Relaxed point defects in AlGa4N5 (P-4m2)

Each is one defect in a periodic cell, named by the atoms that it adds and removes. Nearby atoms may have rearranged, and its site needn't be the most stable one. Unless it was free, the lattice is the bulk crystal's, which may come from another functional.

Al in place of one N atom (Al17Ga64N79, charge +1, atomic moments summing to 0.6 μB), loosely relaxed in r2SCAN+rVV10:
160
Lattice="6.3157 6.3157 0 -6.3157 6.3157 0 0 0 22.2954" pbc="T T T"
Al 0.006 1.58 1.029
Al -3.148 4.739 1.02
Al 0.007 4.742 1.031
Al 3.168 4.738 1.019
Al -3.142 7.896 1.028
Al 0.012 7.896 1.03
Al 3.158 7.896 1.023
Al 0.009 11.051 1.03
N -1.582 1.581 2.067
N -4.72 4.725 2.07
N -1.579 4.749 2.071
N 1.595 4.753 2.067
N -4.725 7.896 2.065
N -1.561 7.896 2.08
N 1.587 7.897 2.085
N -1.576 11.047 2.068
Ga -1.59 3.163 3.182
Ga 1.607 3.17 3.175
Ga -4.708 6.31 3.179
Ga -1.56 6.324 3.215
Ga 1.588 6.318 3.214
Ga 4.727 6.315 3.183
Ga -1.555 9.473 3.209
Ga 1.589 9.475 3.214
N -0.002 3.194 4.272
N -3.146 6.334 4.344
N -3.14 9.472 4.329
N -0.001 12.601 4.276
N -3.144 3.151 4.365
N 0.02 6.302 4.365
N 3.172 6.33 4.363
N 0.021 9.492 4.365
Ga 0.188 1.583 5.299
Ga 3.168 4.722 5.432
Ga -3.149 4.758 5.435
Ga 0.014 4.704 5.476
Ga -3.159 7.911 5.543
Ga 0.023 7.896 5.462
Ga 3.141 7.897 5.497
Ga 0.015 11.089 5.478
N 1.609 4.672 6.62
N -4.707 4.804 6.624
N -1.585 4.772 6.605
N -1.499 7.894 6.624
N 1.569 7.895 6.644
N -1.586 11.016 6.605
N 4.54 7.892 6.833
Al -0.096 1.569 7.628
Ga 1.867 3.037 7.658
Ga -4.464 6.422 7.687
Ga -1.808 3.321 7.788
Ga 4.501 6.148 7.791
Ga -1.531 6.344 7.753
Ga 1.544 6.288 7.754
Ga -1.53 9.444 7.754
Ga 1.547 9.5 7.756
N -0.068 0.083 8.834
N -0.053 3.063 8.82
N 0.007 6.293 8.906
N 0.008 9.492 8.908
N -3.059 6.298 8.962
N 3.055 6.279 8.973
N -3.062 9.486 8.958
N 3.061 9.507 8.972
Ga -0.003 4.709 10.013
Ga 0.005 7.892 10.038
Ga -0.007 11.072 10.021
Ga 3.139 4.716 10.099
Ga -3.174 4.751 10.102
Ga -3.129 7.894 10.062
Ga 3.128 7.893 10.053
Ga -0.012 1.577 10.198
N -1.564 4.713 11.165
N 1.545 4.705 11.17
N 4.747 4.755 11.168
N -4.716 7.893 11.186
N -1.559 7.893 11.177
N 1.566 7.893 11.175
N 4.698 7.894 11.196
N 1.547 11.08 11.17
Ga -1.588 3.164 12.333
Ga 1.577 3.158 12.335
Ga -4.738 6.313 12.335
Ga -1.566 6.31 12.302
Ga 1.564 6.308 12.3
Ga 4.727 6.307 12.332
Ga -1.567 9.476 12.304
Ga 1.564 9.478 12.302
N -0.005 0.006 13.434
N -0.005 3.151 13.435
N -3.148 6.312 13.418
N 0 6.31 13.426
N 3.142 6.309 13.421
N -3.149 9.476 13.419
N 0 9.477 13.427
N 3.143 9.479 13.421
Ga -0.003 1.578 14.574
Ga -3.159 4.738 14.563
Ga 0 4.737 14.566
Ga 3.157 4.735 14.563
Ga -3.151 7.893 14.556
Ga 0 7.894 14.557
Ga 3.149 7.894 14.555
Ga -0.001 11.051 14.565
N -4.736 4.738 15.677
N -1.58 4.736 15.676
N 1.579 4.735 15.677
N 4.735 4.737 15.676
N -4.731 7.894 15.673
N -1.577 7.894 15.674
N 1.577 7.894 15.675
N 4.728 7.894 15.675
Ga -1.581 3.158 16.808
Ga 1.582 3.157 16.808
Ga -4.734 6.316 16.808
Ga -1.579 6.316 16.807
Ga 1.58 6.316 16.807
Ga 4.734 6.316 16.808
Ga -1.579 9.473 16.807
Ga 1.58 9.473 16.807
N 0.001 0.001 17.922
N -3.158 3.158 17.927
N 0.001 3.157 17.922
N -3.156 6.316 17.927
N 0.001 6.315 17.924
N 3.158 6.316 17.927
N -3.156 9.473 17.927
N 0.001 9.474 17.924
Ga 0.002 1.579 19.053
Ga -3.156 4.737 19.056
Ga 0.002 4.736 19.053
Ga 3.16 4.737 19.056
Ga -3.155 7.895 19.056
Ga 0.002 7.895 19.053
Ga 3.16 7.895 19.056
Ga 0.002 11.054 19.053
N -1.574 1.58 20.189
N 1.58 1.58 20.19
N -4.735 4.739 20.19
N -1.575 4.737 20.19
N 1.581 4.736 20.19
N -1.575 7.896 20.189
N 1.581 7.895 20.188
N -1.575 11.054 20.19
Al -1.572 3.158 21.226
Al 1.584 3.158 21.228
Al -4.732 6.318 21.227
Al -1.571 6.317 21.225
Al 1.583 6.316 21.224
Al 4.744 6.317 21.226
Al -1.571 9.474 21.225
Al 1.583 9.475 21.224
N -3.153 3.158 22.276
N 0.005 3.161 22.284
N -6.31 6.316 22.283
N -3.15 6.319 22.277
N 0.007 6.318 22.28
N 3.163 6.318 22.275
N -3.15 9.473 22.277
N 0.008 9.473 22.28

Al in place of one N atom (Al17Ga64N79, charge -1, atomic moments summing to 0.7 μB), loosely relaxed in r2SCAN+rVV10:
160
Lattice="6.3157 6.3157 0 -6.3157 6.3157 0 0 0 22.2954" pbc="T T T"
Al 0.025 1.577 1.039
Al -3.131 4.733 1.024
Al 0.027 4.736 1.031
Al 3.184 4.737 1.024
Al -3.127 7.893 1.04
Al 0.029 7.893 1.032
Al 3.175 7.893 1.03
Al 0.026 11.05 1.031
N -1.564 1.577 2.049
N -4.703 4.714 2.047
N -1.554 4.732 2.039
N 1.612 4.755 2.049
N -1.555 11.051 2.038
N -4.708 7.893 2.058
N -1.539 7.892 2.06
N 1.603 7.893 2.069
Ga -1.556 3.154 3.196
Ga 1.633 3.174 3.195
Ga -4.682 6.295 3.192
Ga -1.525 6.305 3.204
Ga 1.61 6.316 3.223
Ga 4.757 6.313 3.193
Ga -1.526 9.478 3.205
Ga 1.61 9.47 3.222
N -3.118 3.135 4.346
N 0.021 3.192 4.266
N -3.091 6.292 4.288
N 0.042 6.298 4.35
N 3.198 6.337 4.347
N -3.093 9.495 4.291
N 0.041 9.485 4.349
N 0.019 12.586 4.257
Ga 0.409 1.568 5.333
Ga -3.128 4.746 5.432
Ga 3.188 4.727 5.434
Ga 0.034 4.691 5.488
Ga -3.24 7.894 5.526
Ga 0.043 7.892 5.466
Ga 3.205 7.895 5.514
Ga 0.034 11.093 5.485
N -4.688 4.728 6.598
N 1.629 4.746 6.602
N -1.573 4.755 6.609
N -1.493 7.896 6.599
N 1.602 7.895 6.634
N -1.572 11.037 6.609
N 4.622 7.898 6.835
Ga 1.917 2.99 7.52
Ga -4.406 6.49 7.505
Al 0.006 1.586 7.709
Ga -1.542 6.346 7.737
Ga -1.541 9.447 7.738
Ga 1.539 9.492 7.749
Ga -1.808 3.297 7.81
Ga 4.512 6.182 7.809
Ga 1.54 6.299 7.751
N -0.198 3.07 8.947
N -3.075 6.291 8.941
N -0.005 6.298 8.913
N 6.126 6.409 8.942
N -3.068 9.508 8.949
N -0.004 9.495 8.913
N 3.033 6.294 8.982
N 3.029 9.502 8.982
Ga -0.041 4.697 10.008
Ga -3.173 7.898 10.007
Ga -0.025 7.897 10.029
Ga -0.04 11.098 10.007
Ga 3.123 4.718 10.081
Ga -3.197 4.765 10.077
Ga 3.099 7.898 10.057
Ga -0.094 1.58 10.237
N 1.567 1.581 11.191
N -1.601 4.73 11.195
N 1.525 4.713 11.178
N 4.718 4.749 11.196
N -1.599 7.896 11.177
N 1.531 7.898 11.194
N 1.524 11.083 11.178
N 4.628 7.896 11.268
Ga -1.621 3.182 12.339
Ga 1.561 3.159 12.319
Ga -4.755 6.319 12.319
Ga -1.593 6.321 12.293
Ga 1.542 6.306 12.292
Ga 4.696 6.296 12.34
Ga -1.592 9.472 12.292
Ga 1.541 9.49 12.292
N -0.022 3.156 13.446
N 3.145 3.159 13.435
N -3.171 6.318 13.436
N -0.022 6.315 13.439
N 3.112 6.306 13.447
N 6.294 6.321 13.447
N -0.022 9.477 13.439
N 3.111 9.487 13.447
Ga -0.014 1.581 14.566
Ga -3.177 4.745 14.564
Ga -0.014 4.74 14.56
Ga 3.139 4.731 14.564
Ga -3.167 7.896 14.556
Ga -0.013 7.896 14.554
Ga 3.133 7.896 14.555
Ga -0.014 11.052 14.56
N 1.57 1.58 15.686
N -1.593 4.738 15.686
N 1.563 4.734 15.69
N 4.723 4.737 15.685
N -1.589 7.895 15.685
N 1.562 7.895 15.689
N 4.718 7.895 15.682
N 1.563 11.056 15.69
Ga -1.587 3.158 16.806
Ga 1.574 3.157 16.811
Ga -4.742 6.318 16.81
Ga -1.583 6.317 16.808
Ga 1.573 6.316 16.809
Ga 4.729 6.316 16.806
Ga -1.583 9.474 16.808
Ga 1.573 9.474 16.809
N -0.006 3.156 17.929
N 3.155 3.158 17.931
N -3.16 6.316 17.931
N -0.004 6.314 17.931
N 3.154 6.315 17.931
N 6.31 6.317 17.928
N -0.004 9.475 17.931
N 3.154 9.474 17.931
Ga 0.004 1.579 19.058
Ga -3.153 4.737 19.06
Ga 0.004 4.735 19.059
Ga 3.163 4.736 19.06
Ga -3.152 7.894 19.059
Ga 0.004 7.894 19.058
Ga 3.163 7.894 19.059
Ga 0.004 11.054 19.059
N -1.571 1.578 20.188
N -4.731 4.739 20.188
N -1.572 4.735 20.19
N 1.585 4.733 20.188
N -4.731 7.894 20.185
N -1.572 7.894 20.188
N 1.585 7.894 20.185
N -1.572 11.052 20.19
Al -1.562 3.155 21.233
Al 1.595 3.154 21.232
Al -4.721 6.318 21.232
Al -1.563 6.315 21.233
Al 1.593 6.314 21.227
Al 4.753 6.316 21.233
Al -1.563 9.472 21.233
Al 1.593 9.473 21.227
N -3.143 3.153 22.263
N 0.02 3.154 22.271
N -6.296 6.317 22.271
N -3.141 6.317 22.269
N 0.02 6.316 22.267
N 3.172 6.318 22.264
N -3.141 9.469 22.269
N 0.02 9.47 22.267
